Relaxed structures: amorphous Ge40Si15S45

A learned potential made each cell by melting and quenching, and set its density. DFT then relaxed only the atoms.

A cell of the glass (32 Ge, 36 S and 12 Si atoms), relaxed in r2SCAN-D3:
80
Lattice="12.9046 0 0 0 12.9046 0 0 0 12.9046" pbc="T T T"
Ge 7.375 10.87 0.121
S 2.664 12.664 0.297
Ge 5.231 9.597 0.427
Ge 11.734 11.337 0.641
Ge 12.602 6.849 1.379
S 2.016 7.633 1.625
Ge 4.557 0.067 1.694
Ge 4.072 4.84 1.829
S 11.797 9.135 1.78
Ge 1.167 11.769 1.828
Ge 4.909 2.458 1.888
Ge 8.749 11.15 2.187
S 5.885 6.084 2.324
S 8.631 7.482 2.386
S 1.269 1.061 2.636
S 10.839 1.791 2.687
Si 9.874 9.11 2.735
Ge 4.857 9.855 2.812
S 6.893 2.41 2.957
Si 9.927 12.892 3.428
S 12.061 6.093 3.572
Ge 6.753 11.226 3.604
S 2.704 4.726 3.681
Ge 2.591 10.61 3.66
Ge 2.667 6.949 3.776
Ge 5.036 7.57 3.777
Si 12.441 1.069 3.904
Si 6.838 0.658 4.237
S 11.715 11.986 4.261
Ge 2.505 1.569 4.712
Ge 8.842 6.808 4.671
Si 12.104 7.67 4.942
Ge 1.379 8.717 4.888
S 10.267 8.904 4.901
S 8.786 0.549 5.134
S 2.799 12.033 5.487
S 0.33 1.997 5.58
Ge 6.593 7.843 5.647
Ge 6.623 10.272 5.838
S 5.62 1.124 5.901
Ge 4.946 11.992 6.592
S 11.993 6.869 6.915
S 2.032 8.73 7.05
S 8.208 10.641 7.351
S 5.824 6.762 7.533
S 8.652 3.15 7.96
Si 0.126 8.427 7.979
S 11.948 10.255 8.208
S 4.407 3.078 8.265
S 12.039 3.451 8.351
S 10.459 0.278 8.736
Si 10.303 2.391 8.989
Ge 6.85 10.173 9.095
Ge 5.12 11.945 9.084
Si 5.837 7.994 9.266
Ge 8.02 4.888 9.505
Ge 6.092 3.24 9.85
S 1.762 4.856 9.801
Ge 2.99 10.756 9.83
Si 3.128 3.224 9.919
S 0.208 7.836 10.027
S 3.829 8.387 10.033
S 1.715 1.628 10.1
Si 0.344 3.289 10.077
Ge 6.608 0.8 10.21
Si 11.864 9.587 10.25
Ge 8.974 12.825 10.372
S 10.004 8.808 10.927
Ge 8.496 10.487 10.897
S 6.521 6.895 10.991
Si 10.209 2.779 11.287
S 12.78 11.034 11.504
S 4.478 3.477 11.553
S 8.757 4.224 11.697
S 12.184 3.416 11.923
Ge 4.086 11.293 11.984
Ge 4.632 7.508 12.141
S 9.8 0.89 12.248
Ge 5.978 12.845 12.464
Ge 2.707 5.915 12.874

A cell of the glass (32 Ge, 36 S and 12 Si atoms), relaxed in r2SCAN-D3:
80
Lattice="12.9046 0 0 0 12.9046 0 0 0 12.9046" pbc="T T T"
S 8.317 3.618 0.013
Si 10.417 3.71 0.287
Ge 2.513 10.608 0.281
Si 3.4 5.883 0.38
Ge 0.447 9.237 0.575
S 8.46 11.722 0.748
S 8.39 8.131 0.819
S 4.843 4.496 1.009
S 11.053 5.582 1.156
Si 10.531 11.356 1.22
Ge 12.249 0.07 1.255
S 3.344 0.985 1.676
Si 7.708 9.933 1.689
S 5.63 10.019 1.672
Ge 5.748 1.112 1.765
Si 11.218 2.106 1.885
S 2.669 7.072 2.024
Ge 9.862 7.418 2.421
Ge 2.834 11.744 2.502
S 1.709 3.753 2.599
Ge 12.267 8.34 2.764
S 9.293 1.869 2.87
Ge 9.326 5.053 2.968
Ge 5.794 4.961 3.108
Ge 5.324 11.82 3.137
Ge 0.58 12.27 3.421
Si 2.101 5.654 3.533
Ge 12.696 2.943 3.608
Ge 10.279 11.096 3.621
S 5.732 2.628 3.703
S 8.352 9.833 3.815
Ge 3.437 2.762 4.345
Ge 12.899 6.549 4.344
Ge 12.423 10.232 4.334
Ge 9.655 0.403 4.546
Ge 11.286 4.732 4.457
S 3.725 5.186 4.827
Ge 0.569 1.102 5.192
Ge 6.562 10.913 5.217
S 7.688 0.079 5.687
Ge 11.204 1.408 6.148
S 9.58 7.079 6.171
S 8.42 3.674 6.323
Si 10.492 3.705 6.426
S 0.194 7.402 6.531
Ge 0.127 9.857 6.742
S 3.308 11.707 7.062
S 9.312 10.281 7.229
Ge 1.163 12.448 7.349
Si 11.192 6.684 7.425
Ge 2.713 9.461 7.438
S 4.824 1.788 7.631
S 11.564 4.682 8.045
Ge 8.459 12.476 7.988
S 10.712 0.296 8.053
Ge 8.556 8.111 8.071
Ge 7.148 4.128 8.363
Ge 11.226 10.13 8.495
Ge 5.156 12.553 8.556
S 2.103 6.326 9.217
S 10.807 7.861 9.189
S 1.865 2.881 9.356
Si 3.953 2.312 9.479
S 7.903 2.282 9.689
S 2.82 9.666 9.749
S 8.4 5.516 9.891
S 0.464 12.247 10.331
S 4.686 4.105 10.384
Si 2.613 4.61 10.361
S 4.255 0.56 10.645
Ge 11.183 11.765 10.596
Si 2.368 7.834 10.734
Si 8.911 3.715 10.831
S 11.048 3.415 11.187
S 0.485 7.782 11.739
S 4.121 7.358 11.91
S 1.807 4.756 12.345
Ge 2.704 1.651 12.42
Ge 1.14 12.593 12.486
S 11.234 9.897 12.696

A cell of the glass (32 Ge, 36 S and 12 Si atoms), relaxed in r2SCAN-D3:
80
Lattice="12.9046 0 0 0 12.9046 0 0 0 12.9046" pbc="T T T"
Ge 1.725 1.87 0.037
Ge 6.114 6.473 0.313
S 8.921 9.699 0.292
Si 0.208 8.368 0.425
Ge 6.336 2.689 0.544
Ge 7.239 0.326 0.621
Ge 5.065 12.14 0.568
Si 8.398 3.877 0.715
S 11.316 0.356 1.233
Ge 12.48 2.217 1.176
S 8.138 5.937 1.169
S 1.924 4.957 1.4
Si 2.375 7.068 1.514
Ge 3.059 11.752 1.939
Ge 2.906 1.398 2.188
Ge 11.385 4.205 2.265
S 9.362 3.075 2.422
Ge 4.646 6.989 2.412
S 0.718 8.011 2.479
Ge 5.011 2.647 2.648
Ge 7.967 0.167 2.988
S 7.669 10.753 2.953
Ge 10.496 12.734 3.314
Ge 4.701 4.871 3.642
Ge 12.505 2.69 3.946
S 0.511 11.292 3.978
Ge 4.344 12.114 4.055
Ge 5.984 1.073 4.269
S 9.564 7.897 4.261
Ge 1.865 1.876 4.471
Ge 6.163 10.549 4.486
Ge 5.163 8.375 4.562
S 11.121 1.304 4.934
S 2.884 5.383 4.898
Ge 2.069 12.426 5.238
S 8.408 4.632 5.334
Ge 6.171 4.857 5.612
Si 8.606 6.688 5.719
S 12.838 8.348 5.93
Si 12.781 10.512 5.853
Si 10.728 8.552 5.973
S 3.706 9.199 6.148
Ge 2.76 3.527 6.188
S 6.458 7.114 6.171
S 10.655 10.672 6.256
S 7.013 10.512 6.623
Ge 6.19 1.204 6.799
S 1.164 11.583 7.17
Ge 5.021 3.352 7.276
Si 4.996 10.571 7.313
S 9.817 7.209 7.388
S 0.999 4.11 7.459
S 4.477 12.639 7.554
Ge 8.363 1.043 8.389
S 9.591 3.081 8.392
S 4.623 9.629 9.224
Si 1.333 3.32 9.434
S 3.031 2.077 9.618
Ge 8.036 8.977 9.564
Ge 5.543 3.899 9.707
S 7.369 5.378 9.823
S 10.322 9.265 10.031
S 12.656 2.097 10.05
Si 8.512 3.609 10.094
S 6.966 2.041 10.175
S 7.467 11.312 10.174
Ge 1.457 0.557 10.663
S 1.597 5.083 10.684
Si 5.407 10.962 10.691
S 4.43 12.695 11.281
S 9.686 3.531 11.883
Ge 7.215 8.469 12.02
Ge 8.955 12.019 11.999
Ge 4.891 4.258 12.135
Si 10.701 9.071 12.079
Si 2.459 4.112 12.395
S 2.15 7.979 12.49
S 5.375 9.825 12.526
S 11.458 7.164 12.691
S 12.352 10.27 12.767

A cell of the glass (32 Ge, 36 S and 12 Si atoms), relaxed in r2SCAN-D3:
80
Lattice="12.9046 0 0 0 12.9046 0 0 0 12.9046" pbc="T T T"
S 10.179 5.98 0.028
S 2.518 3.24 0.243
Ge 4.474 4.508 0.306
Ge 5.795 2.411 0.573
S 9.832 2.57 0.749
Ge 3.838 11.927 0.656
S 4.616 8.348 1.028
Ge 6.98 7.879 1.182
Ge 3.24 6.411 1.409
Ge 7.586 10.361 1.377
Si 10.018 4.544 1.552
Ge 9.946 11.117 1.891
S 11.465 9.461 2.326
Ge 5.715 11.659 2.38
S 8.179 4.659 2.691
S 11.868 4.674 2.656
Ge 5.752 1.231 2.765
S 1.947 10.742 2.808
S 2.207 1.399 3.25
Ge 7.987 1.422 3.634
S 8.677 8.096 3.745
Ge 9.976 12.864 3.77
Si 10.79 8.286 3.924
Ge 12.183 1.307 4.11
Ge 2.778 8.896 4.093
Si 2.041 12.382 4.105
Si 11.561 6.11 4.228
Si 8.386 6.053 4.324
Ge 4.803 10.465 4.485
Ge 4.106 1.796 4.661
S 6.459 5.957 5.15
S 0.534 6.305 5.189
S 0.197 12.298 5.244
S 9.999 5.384 5.55
S 8.79 11.823 5.506
S 3.752 12.351 5.461
S 7.836 2.338 5.686
S 11.329 9.175 5.794
S 11.872 2.5 6.295
S 1.916 9.359 6.281
Si 0.234 8.121 6.385
Si 8.604 0.651 6.762
Ge 5.834 9.744 6.788
S 7.889 8.723 7.013
Ge 0.776 0.939 7.136
Si 6.729 6.944 7.087
S 4.811 7.783 7.469
Si 10.659 1.371 7.682
Ge 10.473 7.481 8.096
S 5.339 1.94 8.372
S 7.241 5.391 8.443
S 12.763 7.639 8.416
S 12.018 0.013 8.524
Ge 7.008 0.457 8.619
Ge 5.734 11.206 8.863
Ge 9.411 5.284 9.217
S 3.58 11.932 9.186
S 10.022 2.742 9.301
S 9.347 10.788 9.344
Si 4.041 1.047 9.838
S 2.213 2.162 9.812
Ge 9.764 8.733 10.307
Ge 8.461 1.413 10.435
S 1.296 5.361 10.641
Ge 0.534 10.462 10.684
Ge 6.189 9.719 10.835
S 4.696 4.494 10.91
Si 2.667 3.856 11.115
Ge 9.414 12.088 11.136
S 2.26 8.826 11.349
Ge 8.44 5.396 11.525
Ge 7.777 7.922 11.689
S 11.469 9.272 11.823
Ge 4.884 0.617 12.093
S 7.369 11.405 12.12
Ge 4.098 9.827 12.259
Ge 7.948 2.994 12.368
Ge 1.37 6.837 12.482
S 0.194 12.018 12.547
Si 11.138 11.293 12.641

A cell of the glass (32 Ge, 36 S and 12 Si atoms), relaxed in r2SCAN-D3:
80
Lattice="12.9046 0 0 0 12.9046 0 0 0 12.9046" pbc="T T T"
Ge 11.833 8.244 0.101
Ge 9.713 3.949 0.31
Ge 0.521 0.269 0.616
Ge 7.531 6.97 0.838
Si 2.356 6.078 0.952
S 4.05 4.87 1.42
Ge 11.863 4.123 1.521
S 3.981 10.677 1.457
S 8.163 4.914 1.576
S 10.117 0.652 1.901
S 5.583 1.179 1.918
S 0.572 11.349 1.973
Ge 12.108 1.654 2.131
Ge 12.107 6.689 2.056
Si 4.373 12.421 2.572
S 1.43 6.849 2.702
S 2.752 0.675 3.356
S 10.594 7.546 3.495
Si 1.028 12.367 3.79
Si 6.21 0.952 3.982
S 8.17 1.688 4.193
S 5.677 11.809 4.19
S 12.487 0.967 4.267
S 10.675 4.105 4.409
S 6.93 4.992 4.545
Ge 0.062 4.071 5.112
Si 10.706 6.122 5.067
S 1.367 10.8 5.215
S 6.19 8.192 5.433
S 5.233 2.149 5.495
Si 7.157 3.071 5.455
S 12.632 6.27 5.914
Si 7.207 6.409 6.093
S 9.267 6.686 6.607
S 2.109 1.281 6.859
S 3 7.698 7.115
Ge 3.423 12.267 7.144
S 8.325 3.31 7.202
Si 5.1 7.891 7.241
Ge 0.26 10.713 7.284
S 11.799 12.553 7.329
S 12.302 3.141 7.444
S 6.011 6.043 7.845
Si 0.295 1.152 7.9
Ge 11.696 8.625 7.967
S 7.184 12.864 8.486
S 5.342 9.597 8.559
Si 7.662 1.984 8.729
S 1.908 11.459 8.897
Ge 4.97 0.51 8.969
Si 0.403 4.352 9
Ge 0.241 6.786 9.059
S 2.486 3.906 9.207
S 5.755 2.761 9.447
Ge 2.586 7.491 9.354
S 8.049 8.156 9.688
S 11.208 9.691 9.94
S 9.267 2.482 10.003
Ge 0.222 1.038 10.317
Si 6.098 8.634 10.318
Ge 2.238 9.798 10.602
Ge 12.132 3.361 10.849
Ge 4.439 6.848 10.969
Ge 10.413 5.252 11.312
Ge 4.445 0.412 11.409
Ge 12.448 6.563 11.395
Ge 8.509 6.808 11.397
Ge 2.509 3.598 11.477
Ge 12.72 10.184 11.526
Ge 2.169 1.199 11.822
Ge 6.081 2.364 11.84
Ge 11.829 12.506 11.807
S 6.223 10.065 11.862
Ge 4.157 10.969 12.096
Ge 8.684 1.893 12.153
Ge 4.674 4.523 12.16
Ge 0.672 4.762 12.631
S 3.129 7.723 12.658
S 9.533 8.353 12.872
Ge 9.481 12.446 12.88

A cell of the glass (32 Ge, 36 S and 12 Si atoms), relaxed in r2SCAN-D3:
80
Lattice="12.9046 0 0 0 12.9046 0 0 0 12.9046" pbc="T T T"
Si 10.23 0.454 0.269
Si 11.447 3.445 0.342
Ge 12.12 10.146 0.346
S 7.086 6.807 0.435
Ge 0.982 8.418 0.503
Si 0.247 6.133 0.823
S 11.004 5.528 0.87
S 5.805 2.848 1.112
Ge 3.501 3.112 1.06
S 6.427 12.074 1.385
Ge 5.049 6.374 1.595
Ge 3.042 0.781 1.772
S 4.441 8.992 1.95
Ge 0.527 0.669 2.117
S 12.55 2.841 2.05
Si 6.205 1.097 2.342
Ge 8.162 10.826 2.319
Si 2.322 8.834 2.476
Ge 9.621 12.807 2.588
S 2.905 4.123 3.049
Ge 1.136 5.51 2.996
S 11.848 9.167 3.048
Ge 9.785 4.85 3.088
S 9.214 7.235 3.228
S 8.104 1.497 3.274
S 1.976 10.815 3.28
S 4.453 0.843 3.577
S 6.09 5.845 3.581
Ge 11.858 12.8 3.86
S 2.109 7.364 3.977
Ge 7.647 8.902 4.2
Si 0.021 10.653 4.173
Ge 12.008 5.015 4.501
Si 10.578 8.18 4.563
Ge 5.37 7.123 5.313
S 9.403 9.575 5.591
S 11.634 6.853 5.803
Ge 12.174 1.034 6.018
S 8.592 3.029 5.999
S 0.088 9.776 6.089
S 3.341 3.349 6.412
Ge 12.553 3.449 6.473
S 1.242 0.183 6.771
Ge 7.057 1.464 6.891
S 6.788 6.019 6.883
S 10.581 0.419 7.425
Si 0.909 11.124 7.511
Si 9.663 2.364 7.679
Ge 5.129 2.977 7.754
Ge 1.725 3.71 7.905
S 11.107 3.848 8.169
Ge 1.625 6.24 8.194
S 2.845 10.56 8.189
Si 5.691 5.212 8.487
S 3.976 6.556 8.934
S 8.12 1.823 9.013
S 12.59 10.654 9.197
S 4.37 1.409 9.286
Ge 2.394 2.249 10.044
S 6.989 8.3 10.14
S 6.068 11.528 10.06
S 0.493 6.511 10.203
Ge 1.742 10.573 10.161
S 6.828 4.895 10.297
Ge 5.851 0.58 11.325
Ge 3.954 6.486 11.269
Ge 1.743 12.786 11.323
S 12.436 3.392 11.398
Si 6.354 6.708 11.367
Ge 2.593 8.612 11.569
Ge 6.502 9.97 11.565
Ge 3.072 4.135 11.702
Si 0.886 5.046 11.734
S 9.063 12.372 11.723
S 10.419 9.06 12.4
Ge 4.288 9.985 12.741
Ge 3.77 12.452 12.684
Ge 8.623 10.428 12.818
S 9.603 2.499 12.88
Ge 12.573 12.651 12.88
